Relaxed structures from a DFT study of the asymmetric 77° grain boundary (1 0 0)/(3 -2 6) in MnP-type NiSi

They can include metastable forms and reference structures, such as a clean host or a free molecule. Learned potentials proposed many of the starting structures, and made any amorphous part.

A form of the boundary (166 Ni and 166 Si atoms), relaxed in r2SCAN:
332
Lattice="11.5582 0 -0.0027 -2.5724 11.2619 0.0065 -0.8946 2.0118 30.7333" pbc="T T T"
Ni 8.493 0.291 0.047
Ni 2.833 3.539 0.031
Ni 5.73 5.124 0.049
Ni 8.658 6.716 0.041
Ni 0.072 8.351 0.02
Ni 2.995 9.948 0.033
Ni -0.104 1.906 0.06
Si 3.9 1.629 0.903
Si 6.83 3.228 0.938
Si 9.801 4.822 0.902
Si 1.181 6.46 0.905
Si 4.069 8.042 0.921
Si 6.987 9.642 0.91
Si -1.595 11.258 0.91
Si 1.086 3.223 1.648
Si -1.674 8.05 1.603
Si 1.262 9.666 1.631
Si 9.686 1.591 1.655
Si 3.975 4.84 1.677
Si 6.925 6.416 1.657
Si 4.148 11.254 1.651
Ni 2.734 0.302 2.5
Ni 5.632 1.902 2.488
Ni 8.625 3.535 2.506
Ni 0.043 5.135 2.504
Ni 5.81 8.317 2.529
Ni 8.724 9.947 2.46
Ni 0.215 1.308 2.602
Ni 3.145 2.9 2.625
Ni 6.057 4.537 2.622
Ni 9.075 6.145 2.577
Ni 2.89 6.75 2.579
Ni 0.414 7.766 2.588
Ni 3.335 9.34 2.638
Ni 6.215 10.937 2.618
Si 7.738 1.611 3.411
Si 7.937 7.996 3.385
Si -0.754 9.666 3.379
Si 10.738 3.258 3.494
Si 2.107 4.796 3.529
Si 4.946 6.458 3.534
Si 2.237 11.239 3.49
Si 1.953 1.535 4.241
Si 4.88 3.179 4.231
Si 7.853 4.913 4.176
Si -0.632 6.381 4.223
Si 7.962 11.256 4.191
Si 2.156 8.124 4.282
Si 5.067 9.553 4.303
Ni 6.021 1.321 4.99
Ni 8.911 2.976 4.957
Ni 6.357 7.712 5.034
Ni 8.959 9.322 4.952
Ni 0.411 10.89 5.027
Ni -0.135 1.878 5.144
Ni 5.71 5.133 5.148
Ni 8.882 6.788 5.112
Ni -0.023 8.385 5.081
Ni 2.806 3.414 5.244
Ni 0.467 4.548 5.22
Ni 3.204 6.136 5.162
Ni 5.832 11.574 5.167
Ni 3.046 10.028 5.257
Si 3.952 1.435 5.947
Si 6.84 3.25 5.898
Si 9.905 4.834 5.953
Si 6.923 9.703 5.998
Si -1.681 11.097 6.035
Si 1.164 6.738 6.143
Si 7.284 6.118 6.572
Si 3.385 8.144 6.6
Si 9.563 1.773 6.675
Si -1.61 8.325 6.729
Si 4.063 4.627 6.773
Si 1.084 2.895 6.86
Si 4.108 11.494 6.929
Si 0.513 9.718 6.982
Ni 5.156 6.809 7.118
Ni 1.845 4.986 7.398
Ni 8.565 3.761 7.459
Ni -0.078 1.098 7.623
Ni 9.464 6.31 7.636
Ni 3.176 2.587 7.72
Ni 6.088 4.44 7.677
Ni 6.29 11.09 7.69
Ni 2.66 10.001 7.907
Ni -0.507 4.166 8.025
Si 6.232 8.621 8.141
Si 6.861 2.272 8.153
Ni 1.712 7.596 8.241
Ni -1.646 10.128 8.259
Si 4.494 0.854 8.438
Si 3.474 6.064 8.67
Si -0.083 6.303 8.666
Si 8.514 8.315 8.711
Ni 7.437 6.16 8.828
Ni 4.085 8.222 8.887
Si 1.792 1.001 8.967
Ni 9.647 2.105 8.96
Ni 0.598 10.343 9.23
Si 4.627 10.45 9.288
Si 7.927 11.167 9.316
Si 9.255 4.737 9.434
Ni 5.074 2.836 9.502
Ni 1.43 4.965 9.834
Si 2.805 3.161 9.904
Ni 7.58 3.262 10.017
Si 6.011 4.96 9.996
Si -0.193 3.211 10.132
Si 2.215 8.882 10.112
Ni 9.478 6.91 10.21
Si -0.898 9.093 10.428
Ni 5.862 8.93 10.538
Ni 3.897 5.049 10.615
Ni 2.483 11.183 10.627
Ni 0.484 7.28 10.659
Si 7.268 7.209 10.832
Ni 8.434 9.367 10.89
Si 8.953 1.643 10.99
Si 4.189 7.325 10.979
Ni 1.404 1.852 11.183
Si 6.175 1.879 11.29
Si 0.281 11.338 11.291
Ni 4.899 11.247 11.456
Ni 9.484 3.891 11.597
Si 8.683 11.553 11.644
Ni 3.928 2.155 11.783
Si 2.066 5.831 11.794
Si -0.949 5.971 11.993
Ni 5.799 5.938 12.105
Ni 0.416 4.136 12.183
Si 7.283 4.161 12.161
Ni 2.369 8.051 12.301
Si 6.615 9.916 12.373
Ni 8.401 6.228 12.582
Ni -1.228 10.093 12.59
Si 4.131 4.266 12.667
Si 3.444 10.087 12.705
Si 0.163 8.267 12.762
Ni 4.913 8.272 12.924
Si 8.663 8.462 13.103
Ni 6.872 12.11 13.069
Si 2.097 2.758 13.164
Ni 1.275 10.33 13.231
Si 7.227 1.032 13.545
Ni 5.843 2.865 13.452
Si 10.543 2.936 13.503
Ni 0.414 1.142 13.635
Si 4.127 1.263 13.911
Ni 2.302 4.946 13.923
Ni 8.367 3.124 14.01
Si 6.599 6.898 13.962
Ni -1.256 7.018 14.112
Si 3.466 7.023 14.184
Si 0.113 5.187 14.316
Ni 4.918 5.238 14.485
Ni 6.85 9.1 14.512
Si -0.519 10.988 14.57
Si 8.629 5.349 14.677
Ni 1.262 7.283 14.667
Ni 3.196 11.114 14.873
Si 4.631 9.321 14.979
Si 7.969 11.156 14.961
Ni -2.172 9.352 15.088
Ni 2.315 1.9 15.302
Si 1.511 9.481 15.349
Si 6.58 3.793 15.388
Ni 5.777 11.374 15.435
Ni 10.263 3.922 15.649
Si 0.122 2.118 15.776
Si 3.46 3.952 15.758
Ni 4.895 2.16 15.864
Ni 6.829 5.99 16.07
Si -0.537 7.925 16.06
Si 8.61 2.286 16.167
Ni 1.242 4.173 16.225
Ni 3.173 8.036 16.252
Si 7.978 8.087 16.421
Si 4.626 6.25 16.554
Ni 9.347 6.256 16.625
Ni -0.276 10.149 16.727
Si 1.492 6.376 16.775
Ni 5.789 8.328 16.814
Si 3.964 12.011 16.826
Ni 7.677 12.132 17.102
Si -2.451 10.338 17.234
Si 0.865 12.242 17.192
Ni 2.249 10.409 17.285
Ni 6.817 2.943 17.507
Si -0.572 4.811 17.634
Si 5.994 10.516 17.573
Ni 1.22 1.164 17.668
Ni 3.179 5.002 17.813
Si 4.647 3.186 18.032
Si 7.928 5.007 17.976
Ni 9.319 3.181 18.147
Si 3.96 9.007 18.07
Ni -0.31 7.046 18.155
Si 1.477 3.358 18.365
Ni 5.722 5.223 18.436
Ni 2.292 7.336 18.632
Si 0.808 9.113 18.576
Ni 7.675 9.138 18.554
Si 9.04 7.303 18.745
Si 6.026 7.443 18.943
Ni 4.163 11.119 18.954
Si -0.591 1.721 19.093
Ni -1.392 9.383 19.14
Ni 3.192 2.027 19.281
Si 7.81 1.936 19.446
Si 1.916 11.395 19.447
Ni 6.687 11.421 19.554
Si -0.862 11.631 19.747
Ni -0.343 3.907 19.847
Si 3.902 5.948 19.758
Si 0.823 6.065 19.905
Ni 5.609 2.09 20.11
Ni 7.607 5.994 20.078
Ni 4.194 8.225 20.122
Ni 2.229 4.344 20.199
Si 8.99 4.181 20.309
Ni -1.387 6.363 20.527
Si 5.876 4.391 20.625
Si 8.284 10.063 20.605
Si 2.08 8.313 20.741
Ni 0.511 10.012 20.72
Si 5.287 10.113 20.833
Ni 6.661 8.309 20.903
Ni 3.017 10.437 21.235
Si -1.164 8.537 21.303
Si 0.164 2.107 21.421
Si 3.464 2.823 21.449
Ni 7.494 2.931 21.507
Ni -1.556 11.168 21.777
Si 6.299 12.273 21.77
Ni 4.007 5.052 21.851
Ni 0.654 7.114 21.91
Si -0.423 4.958 22.026
Si 8.174 6.97 22.071
Si 4.617 7.21 22.067
Si 3.597 12.419 22.299
Ni 9.737 3.146 22.478
Ni 6.379 5.677 22.496
Si 1.859 4.653 22.596
Si 1.231 11.001 22.584
Ni 8.598 9.108 22.712
Ni 5.432 3.273 22.831
Ni 1.801 2.184 23.047
Ni 4.915 10.686 23.018
Ni -1.372 6.964 23.101
Ni 2.003 8.834 23.06
Ni 8.169 12.176 23.114
Ni 6.246 8.288 23.339
Ni -0.473 9.513 23.278
Ni 2.935 6.465 23.619
Si 3.983 1.779 23.808
Si 7.578 3.556 23.755
Si 7.007 10.379 23.877
Si 9.701 4.949 24.008
Si 4.028 8.647 23.964
Si 4.706 5.13 24.137
Si -1.472 11.5 24.062
Si 0.807 7.156 24.165
Si 6.927 6.536 24.594
Si 9.773 2.177 24.702
Si 1.168 3.571 24.739
Si -1.814 8.44 24.784
Si 1.251 10.024 24.839
Si 4.139 11.839 24.79
Ni 5.045 3.246 25.48
Ni 7.625 8.725 25.517
Ni 5.286 9.859 25.493
Ni 2.259 1.7 25.57
Ni -0.791 6.486 25.625
Ni 4.887 7.138 25.575
Ni 2.381 8.14 25.589
Ni 8.226 11.395 25.593
Ni 7.68 2.384 25.71
Ni 8.114 4.889 25.657
Ni 1.734 5.561 25.703
Ni 2.07 11.953 25.747
Ni -0.868 3.952 25.785
Ni -0.82 10.298 25.781
Si 3.024 3.721 26.435
Si 0.129 2.018 26.546
Si 5.935 5.15 26.455
Si 8.723 6.893 26.514
Si 3.212 10.095 26.506
Si 6.139 11.739 26.496
Si 0.238 8.361 26.561
Si 5.854 2.035 27.247
Si 3.145 6.816 27.203
Si 5.984 8.477 27.208
Si -2.647 10.016 27.243
Si 0.353 11.663 27.326
Si 8.846 3.608 27.358
Si 0.154 5.278 27.352
Ni 1.876 2.337 28.119
Ni 4.757 3.933 28.099
Ni 7.677 5.508 28.149
Ni 2.034 8.736 28.115
Ni 4.946 10.374 28.112
Ni 7.876 11.965 28.135
Ni 2.281 4.957 28.208
Ni 5.201 6.523 28.159
Ni -0.983 7.128 28.16
Ni 8.049 8.139 28.233
Ni -0.533 9.739 28.231
Ni 2.46 11.372 28.249
Ni 5.357 12.972 28.237
Ni -0.633 3.327 28.277
Si 3.943 2.019 29.086
Si 6.829 3.608 29.106
Si 9.766 5.223 29.134
Si 1.166 6.858 29.08
Si 4.116 8.433 29.06
Si 7.005 10.051 29.089
Si -1.594 11.683 29.082
Si 9.686 2.016 29.827
Si 1.105 3.631 29.827
Si 4.023 5.232 29.816
Si 6.91 6.814 29.833
Si -1.71 8.451 29.835
Si 1.261 10.046 29.799
Si 4.191 11.645 29.834
Ni 5.096 3.326 30.704
Ni 8.019 4.923 30.717
Ni -0.567 6.557 30.696
Ni 2.362 8.15 30.688
Ni 5.258 9.735 30.706
Ni 8.195 11.368 30.677
Ni -0.401 12.982 30.69
